Relaxed structures: R3m GeTe(11-20) on C2/c Li3TaO4(001)

4 cells of GeTe(11-20) on 3 of Li3TaO4(001), with [2-201] along [1-10]; the film is strained by +4.7% and −1.5% in the plane and −2.0% along its normal. The learned potential PET-MAD placed the film on the substrate, for up to three pairs of terminations. DFT then relaxed up to 6 Å on each side of the interface, with the rest of the substrate held and the rest of the film rigid, and the same atoms of each slab alone.

The interface (44 Ge, 90 Li, 120 O, 30 Ta and 44 Te atoms), relaxed in r2SCAN+rVV10:
328
Lattice="5.9714 0 0 -0.0593 17.914 0 0 0 56" pbc="T T F"
O 0.967 1.978 6.833
O 3.631 5.465 6.758
O 0.948 7.949 6.833
O 3.611 11.436 6.758
O 0.928 13.92 6.833
O 3.591 17.407 6.758
Li 5.227 0.831 6.963
Li 5.207 6.803 6.963
Li 5.188 12.774 6.963
Li 2.076 3.593 7.053
Li 5.08 4.143 7.063
Li 2.057 9.565 7.053
Li 5.06 10.114 7.063
Li 2.037 15.536 7.053
Li 5.04 16.085 7.063
O 0.797 5.197 7.196
O 0.778 11.169 7.196
O 0.758 17.14 7.196
Ta 2.146 0.547 7.253
O 3.642 2.212 7.273
Ta 2.126 6.519 7.253
O 3.622 8.183 7.273
Ta 2.106 12.49 7.253
O 3.602 14.155 7.273
O 2.333 0.769 9.137
Li 0.748 2.277 9.085
O 5.16 3.726 9.132
O 2.314 6.741 9.137
Li 0.728 8.248 9.085
O 5.14 9.697 9.132
O 2.294 12.712 9.137
Li 0.708 14.22 9.085
O 5.12 15.669 9.132
Ta 3.948 2.307 9.17
Li 0.451 5.229 9.207
Ta 3.928 8.278 9.17
Li 0.431 11.2 9.207
Ta 3.909 14.249 9.17
Li 0.412 17.172 9.207
O 5.179 0.869 9.254
O 2.318 3.642 9.301
O 5.159 6.841 9.254
O 2.298 9.614 9.301
O 5.139 12.812 9.254
O 2.278 15.585 9.301
Li 3.829 5.285 9.38
Li 3.81 11.256 9.38
Li 3.79 17.227 9.38
Li 2.15 0.758 11.206
O 3.622 2.334 11.165
O 0.794 5.15 11.21
Li 2.13 6.729 11.206
O 3.602 8.306 11.165
O 0.774 11.122 11.21
Li 2.11 12.7 11.206
O 3.582 14.277 11.165
O 0.754 17.093 11.21
Li 5.468 0.767 11.257
O 0.797 2.309 11.327
Ta 2.029 3.725 11.262
Li 5.449 6.738 11.257
O 0.777 8.28 11.327
Ta 2.009 9.696 11.262
Li 5.429 12.709 11.257
O 0.757 14.251 11.327
Ta 1.989 15.668 11.262
Li 5.204 3.742 11.376
O 3.643 5.137 11.366
Li 5.184 9.714 11.376
O 3.623 11.109 11.366
Li 5.164 15.685 11.376
O 3.603 17.08 11.366
Li 3.721 2.259 13.223
O 2.324 3.819 13.227
Li 3.701 8.23 13.223
O 2.305 9.79 13.227
Li 3.681 14.201 13.223
O 2.285 15.762 13.227
O 5.162 0.693 13.27
Li 0.752 1.988 13.319
Ta 3.718 5.432 13.326
O 5.142 6.665 13.27
Li 0.732 7.959 13.319
Ta 3.698 11.404 13.326
O 5.122 12.636 13.27
Li 0.712 13.93 13.319
Ta 3.678 17.375 13.326
O 2.313 0.696 13.373
O 5.136 3.837 13.416
Li 0.727 5.316 13.406
O 2.294 6.667 13.373
O 5.117 9.809 13.416
Li 0.707 11.287 13.406
O 2.274 12.639 13.373
O 5.097 15.78 13.416
Li 0.688 17.259 13.406
O 0.669 2.297 15.33
Li 2.236 3.648 15.297
O 3.798 5.127 15.287
O 0.65 8.268 15.33
Li 2.216 9.62 15.297
O 3.778 11.098 15.287
O 0.63 14.239 15.33
Li 2.196 15.591 15.297
O 3.758 17.07 15.287
Li 2.231 1.005 15.385
O 3.792 2.3 15.433
Ta 5.217 3.532 15.377
Li 2.211 6.976 15.385
O 3.773 8.271 15.433
Ta 5.197 9.503 15.377
Li 2.191 12.948 15.385
O 3.753 14.242 15.433
Ta 5.177 15.474 15.377
Li 5.233 0.734 15.48
O 0.639 5.145 15.476
Li 5.213 6.706 15.48
O 0.619 11.116 15.476
Li 5.194 12.677 15.48
O 0.599 17.088 15.476
O 5.298 3.829 17.343
Li 3.733 5.22 17.338
O 5.278 9.8 17.343
Li 3.713 11.191 17.338
O 5.258 15.771 17.343
Li 3.693 17.163 17.338
O 2.183 0.684 17.386
Li 3.472 2.25 17.434
Ta 0.935 5.227 17.442
O 2.163 6.656 17.386
Li 3.452 8.221 17.434
Ta 0.916 11.199 17.442
O 2.143 12.627 17.386
Li 3.432 14.193 17.434
Ta 0.896 17.17 17.442
O 5.327 0.669 17.532
Li 0.829 2.236 17.522
O 2.175 3.807 17.489
O 5.307 6.641 17.532
Li 0.809 8.208 17.522
O 2.155 9.779 17.489
O 5.287 12.612 17.532
Li 0.789 14.179 17.522
O 2.135 15.75 17.489
O 3.781 2.169 19.445
Li 5.127 3.74 19.412
O 0.63 5.307 19.402
O 3.761 8.14 19.445
Li 5.108 9.711 19.412
O 0.61 11.278 19.402
O 3.742 14.111 19.445
Li 5.088 15.682 19.412
O 0.59 17.249 19.402
Ta 5.021 0.749 19.492
Li 2.484 3.726 19.5
O 3.774 5.292 19.548
Ta 5.001 6.72 19.492
Li 2.465 9.697 19.5
O 3.754 11.263 19.548
Ta 4.981 12.691 19.492
Li 2.445 15.669 19.5
O 3.734 17.235 19.548
Li 2.223 0.756 19.596
O 0.658 2.147 19.591
Li 2.204 6.727 19.596
O 0.638 8.119 19.591
Li 2.184 12.699 19.596
O 0.619 14.09 19.591
Li 0.688 17.161 21.443
O 5.316 0.834 21.462
O 2.144 3.679 21.511
Li 0.718 5.254 21.456
O 5.287 6.789 21.46
O 2.143 9.634 21.501
Li 0.698 11.217 21.471
O 5.281 12.778 21.452
O 2.128 15.626 21.495
Li 3.708 2.337 21.591
Ta 0.718 2.435 21.563
O 5.276 3.676 21.626
Li 3.718 5.051 21.569
Li 3.702 8.289 21.646
Ta 0.728 8.404 21.56
O 5.274 9.635 21.607
Li 3.704 10.952 21.552
O 2.128 12.811 21.64
Li 3.693 14.256 21.62
Ta 0.712 14.384 21.552
O 5.258 15.622 21.6
Li 3.706 16.903 21.554
O 2.167 0.868 21.65
O 2.125 6.803 21.688
O 0.829 2.133 23.53
Li 2.233 3.76 23.484
O 0.793 8.108 23.529
O 3.615 11.265 23.527
O 0.795 14.097 23.511
O 3.633 17.254 23.541
Ta 2.217 0.507 23.608
Li 5.264 0.621 23.595
O 3.595 5.282 23.599
Li 5.16 6.708 23.597
Li 5.192 10.028 23.582
O 0.776 11.259 23.635
Ta 2.189 12.486 23.617
Li 5.178 12.649 23.607
Li 5.183 15.894 23.615
Li 5.172 4.02 23.658
Ta 2.165 6.522 23.691
O 3.626 8.14 23.712
Li 2.18 9.708 23.712
O 3.631 14.127 23.711
Li 2.222 15.613 23.701
O 0.77 17.184 23.666
O 3.588 2.258 23.765
O 0.771 5.263 23.758
O 2.347 0.769 25.534
O 2.272 12.76 25.549
Ta 3.879 2.252 25.644
O 2.295 6.808 25.612
Li 0.736 8.363 25.628
Ta 3.836 8.404 25.619
O 5.147 9.723 25.557
Li 0.735 14.158 25.606
Ta 3.835 14.267 25.647
Li 0.792 2.078 25.73
O 5.005 3.743 25.666
Li 0.478 11.23 25.673
Li 3.727 11.242 25.713
O 5.082 12.788 25.698
O 5.153 15.603 25.653
Li 0.78 16.79 25.735
Li 3.761 17.113 25.737
O 5.155 0.926 25.753
Li 0.306 5.437 25.765
Li 3.835 5.436 25.814
O 5.068 6.915 25.812
O 2.333 9.581 25.77
O 2.347 15.519 25.8
O 2.334 3.16 26.593
Ge 1.825 4.16 28.069
Te 3.938 13.606 28.646
Te 4.076 0.026 28.711
Te 4.018 8.828 28.73
Te 4.345 4.58 28.804
Ge 1.279 13.507 28.827
Ge 1.369 17.864 28.837
Ge 1.346 8.933 28.87
Te 1.186 2.249 30.418
Ge 4.315 2.115 30.531
Ge 4.16 10.949 30.613
Te 1.058 11.31 30.583
Ge 4.129 15.613 30.555
Te 1.02 15.74 30.64
Ge 4.148 6.53 30.662
Te 1.098 6.884 30.684
Ge 1.341 4.129 32.731
Te 4.083 9.055 32.728
Te 4.032 13.462 32.709
Te 4.083 0.024 32.758
Te 4.064 4.449 32.786
Ge 1.198 8.662 32.793
Ge 1.282 17.671 32.848
Ge 1.288 13.162 32.856
Ge 4.249 1.918 34.79
Te 1.108 2.228 34.79
Ge 4.234 6.397 34.79
Te 1.093 6.706 34.79
Ge 4.219 10.875 34.79
Te 1.078 11.185 34.79
Ge 4.204 15.354 34.79
Te 1.063 15.663 34.79
Ge 1.256 4.158 36.837
Te 4.086 4.467 36.837
Ge 1.241 8.636 36.837
Te 4.071 8.946 36.837
Ge 1.226 13.115 36.837
Te 4.057 13.424 36.837
Ge 1.211 17.593 36.837
Te 4.042 17.903 36.837
Ge 4.249 1.918 38.885
Te 1.108 2.228 38.884
Ge 4.234 6.397 38.885
Te 1.093 6.706 38.884
Ge 4.219 10.875 38.885
Te 1.078 11.185 38.884
Ge 4.204 15.354 38.885
Te 1.063 15.663 38.884
Ge 1.256 4.158 40.932
Te 4.086 4.467 40.931
Ge 1.241 8.636 40.932
Te 4.071 8.946 40.931
Ge 1.226 13.115 40.932
Te 4.057 13.424 40.931
Ge 1.211 17.593 40.932
Te 4.042 17.903 40.931
Ge 4.249 1.918 42.979
Te 1.108 2.228 42.978
Ge 4.234 6.397 42.979
Te 1.093 6.706 42.978
Ge 4.219 10.875 42.979
Te 1.078 11.185 42.978
Ge 4.204 15.354 42.979
Te 1.063 15.663 42.978
Ge 1.342 4.211 44.946
Ge 1.327 8.689 44.946
Ge 1.312 13.168 44.946
Ge 1.297 17.646 44.946
Te 4.094 0.033 45.038
Te 4.079 4.511 45.038
Te 4.064 8.989 45.038
Te 4.049 13.468 45.038
Te 1.089 2.313 47.164
Te 1.074 6.791 47.164
Te 1.06 11.27 47.164
Te 1.045 15.748 47.164
Ge 4.189 2.089 47.36
Ge 4.174 6.567 47.36
Ge 4.159 11.046 47.36
Ge 4.145 15.524 47.36
Ge 1.372 0.018 48.918
Ge 1.357 4.496 48.918
Ge 1.342 8.975 48.918
Ge 1.328 13.453 48.918
Te 4.045 0.029 49.217
Te 4.03 4.508 49.217
Te 4.015 8.986 49.217
Te 4.001 13.465 49.217

The slab of C2/c Li3TaO4(001) alone (90 Li, 120 O and 30 Ta atoms), relaxed in r2SCAN+rVV10:
240
Lattice="5.9714 0 0 -0.0593 17.914 0 0 0 33.6" pbc="T T F"
O 3.631 5.465 7.126
O 3.611 11.436 7.126
O 3.591 17.407 7.126
O 0.967 1.978 7.202
O 0.948 7.949 7.202
O 0.928 13.92 7.202
Li 5.227 0.831 7.332
Li 5.207 6.803 7.332
Li 5.188 12.774 7.332
Li 2.076 3.593 7.421
Li 5.08 4.143 7.432
Li 2.057 9.565 7.421
Li 5.06 10.114 7.432
Li 2.037 15.536 7.421
Li 5.04 16.085 7.432
Ta 2.146 0.547 7.622
O 3.642 2.212 7.642
O 0.797 5.197 7.565
Ta 2.126 6.519 7.622
O 3.622 8.183 7.642
O 0.778 11.169 7.565
Ta 2.106 12.49 7.622
O 3.602 14.155 7.642
O 0.758 17.14 7.565
O 2.333 0.769 9.505
Li 0.748 2.277 9.454
Ta 3.948 2.307 9.538
O 5.16 3.726 9.501
O 2.314 6.741 9.505
Li 0.728 8.248 9.454
Ta 3.928 8.278 9.538
O 5.14 9.697 9.501
O 2.294 12.712 9.505
Li 0.708 14.22 9.454
Ta 3.909 14.249 9.538
O 5.12 15.669 9.501
O 5.179 0.869 9.622
Li 0.451 5.229 9.576
O 5.159 6.841 9.622
Li 0.431 11.2 9.576
O 5.139 12.812 9.622
Li 0.412 17.172 9.576
O 2.318 3.642 9.67
Li 3.829 5.285 9.748
O 2.298 9.614 9.67
Li 3.81 11.256 9.748
O 2.278 15.585 9.67
Li 3.79 17.227 9.748
O 3.622 2.334 11.534
O 3.602 8.306 11.534
O 3.582 14.277 11.534
Li 2.15 0.758 11.574
Li 5.468 0.767 11.626
Ta 2.029 3.725 11.631
O 0.794 5.15 11.578
Li 2.13 6.729 11.574
Li 5.449 6.738 11.626
Ta 2.009 9.696 11.631
O 0.774 11.122 11.578
Li 2.11 12.7 11.574
Li 5.429 12.709 11.626
Ta 1.989 15.668 11.631
O 0.754 17.093 11.578
O 0.797 2.309 11.696
Li 5.204 3.742 11.744
O 3.643 5.137 11.735
O 0.777 8.28 11.696
Li 5.184 9.714 11.744
O 3.623 11.109 11.735
O 0.757 14.251 11.696
Li 5.164 15.685 11.744
O 3.603 17.08 11.735
O 5.162 0.693 13.639
Li 3.721 2.259 13.592
O 2.324 3.819 13.596
O 5.142 6.665 13.639
Li 3.701 8.23 13.592
O 2.305 9.79 13.596
O 5.122 12.636 13.639
Li 3.681 14.201 13.592
O 2.285 15.762 13.596
O 2.313 0.696 13.742
Li 0.752 1.988 13.687
Ta 3.718 5.432 13.695
O 2.294 6.667 13.742
Li 0.732 7.959 13.687
Ta 3.698 11.404 13.695
O 2.274 12.639 13.742
Li 0.712 13.93 13.687
Ta 3.678 17.375 13.695
O 5.136 3.837 13.785
Li 0.727 5.316 13.775
O 5.117 9.809 13.785
Li 0.707 11.287 13.775
O 5.097 15.78 13.785
Li 0.688 17.259 13.775
O 0.669 2.297 15.698
Ta 5.217 3.532 15.745
Li 2.236 3.648 15.665
O 3.798 5.127 15.655
O 0.65 8.268 15.698
Ta 5.197 9.503 15.745
Li 2.216 9.62 15.665
O 3.778 11.098 15.655
O 0.63 14.239 15.698
Ta 5.177 15.474 15.745
Li 2.196 15.591 15.665
O 3.758 17.07 15.655
Li 5.233 0.734 15.849
Li 2.231 1.005 15.753
O 3.792 2.3 15.802
O 0.639 5.145 15.844
Li 5.213 6.706 15.849
Li 2.211 6.976 15.753
O 3.773 8.271 15.802
O 0.619 11.116 15.844
Li 5.194 12.677 15.849
Li 2.191 12.948 15.753
O 3.753 14.242 15.802
O 0.599 17.088 15.844
O 5.298 3.829 17.711
Li 3.733 5.22 17.707
O 5.278 9.8 17.711
Li 3.713 11.191 17.707
O 5.258 15.771 17.711
Li 3.693 17.163 17.707
O 2.183 0.684 17.754
Li 3.472 2.25 17.802
Ta 0.935 5.227 17.81
O 2.163 6.656 17.754
Li 3.452 8.221 17.802
Ta 0.916 11.199 17.81
O 2.143 12.627 17.754
Li 3.432 14.193 17.802
Ta 0.896 17.17 17.81
O 5.327 0.669 17.9
Li 0.829 2.236 17.89
O 2.175 3.807 17.857
O 5.307 6.641 17.9
Li 0.809 8.208 17.89
O 2.155 9.779 17.857
O 5.287 12.612 17.9
Li 0.789 14.179 17.89
O 2.135 15.75 17.857
O 3.781 2.169 19.814
Li 5.127 3.74 19.781
O 0.63 5.307 19.771
O 3.761 8.14 19.814
Li 5.108 9.711 19.781
O 0.61 11.278 19.771
O 3.742 14.111 19.814
Li 5.088 15.682 19.781
O 0.59 17.249 19.771
Ta 5.021 0.749 19.861
Li 2.484 3.726 19.869
O 3.774 5.292 19.917
Ta 5.001 6.72 19.861
Li 2.465 9.697 19.869
O 3.754 11.263 19.917
Ta 4.981 12.691 19.861
Li 2.445 15.669 19.869
O 3.734 17.235 19.917
Li 2.223 0.756 19.964
O 0.658 2.147 19.96
Li 2.204 6.727 19.964
O 0.638 8.119 19.96
Li 2.184 12.699 19.964
O 0.619 14.09 19.96
O 5.31 0.83 21.826
Li 0.726 5.242 21.814
O 5.291 6.801 21.826
Li 0.707 11.214 21.815
O 5.271 12.773 21.826
Li 0.688 17.185 21.816
Ta 0.751 2.443 21.926
O 2.164 3.683 21.875
Li 3.709 4.987 21.934
Ta 0.731 8.415 21.927
O 2.143 9.655 21.875
Li 3.686 10.96 21.935
Ta 0.711 14.387 21.927
O 2.123 15.627 21.874
Li 3.664 16.93 21.935
O 2.147 0.858 22.037
Li 3.724 2.318 21.988
O 5.294 3.675 21.977
O 2.127 6.828 22.036
Li 3.703 8.291 21.989
O 5.274 9.646 21.978
O 2.108 12.8 22.036
Li 3.684 14.263 21.989
O 5.254 15.618 21.978
Li 5.158 0.638 23.806
Li 5.139 6.606 23.808
Li 5.122 12.582 23.811
O 0.835 2.165 23.89
O 3.592 5.276 23.94
O 0.814 8.133 23.892
O 3.573 11.25 23.941
O 0.795 14.105 23.892
O 3.552 17.223 23.942
Ta 2.17 0.534 24.038
Li 2.235 3.722 24.028
Li 5.229 3.99 24.001
Ta 2.151 6.502 24.035
Li 2.204 9.695 24.049
Li 5.204 9.968 23.998
Ta 2.131 12.475 24.035
Li 5.183 15.941 23.999
O 3.706 2.16 24.073
O 0.736 5.287 24.064
O 3.687 8.127 24.069
O 0.717 11.259 24.064
O 3.667 14.101 24.069
Li 2.182 15.668 24.053
O 0.695 17.233 24.066
O 2.263 0.847 25.931
O 2.245 6.815 25.93
O 2.227 12.787 25.929
Ta 3.925 2.337 25.962
O 5.256 3.654 26.011
Ta 3.9 8.307 25.955
O 5.227 9.628 26.008
Ta 3.882 14.279 25.955
O 5.209 15.6 26.01
Li 0.905 2.428 26.178
Li 0.305 5.368 26.15
Li 0.874 8.393 26.162
Li 0.293 11.335 26.15
Li 0.855 14.363 26.168
Li 0.266 17.31 26.153
Li 3.603 5.241 26.296
Li 3.594 11.208 26.276
Li 3.566 17.183 26.29
O 2.515 3.509 26.426
O 2.483 9.483 26.397
O 4.93 12.774 26.447
O 2.465 15.454 26.401
O 4.962 0.829 26.462
O 4.944 6.803 26.453
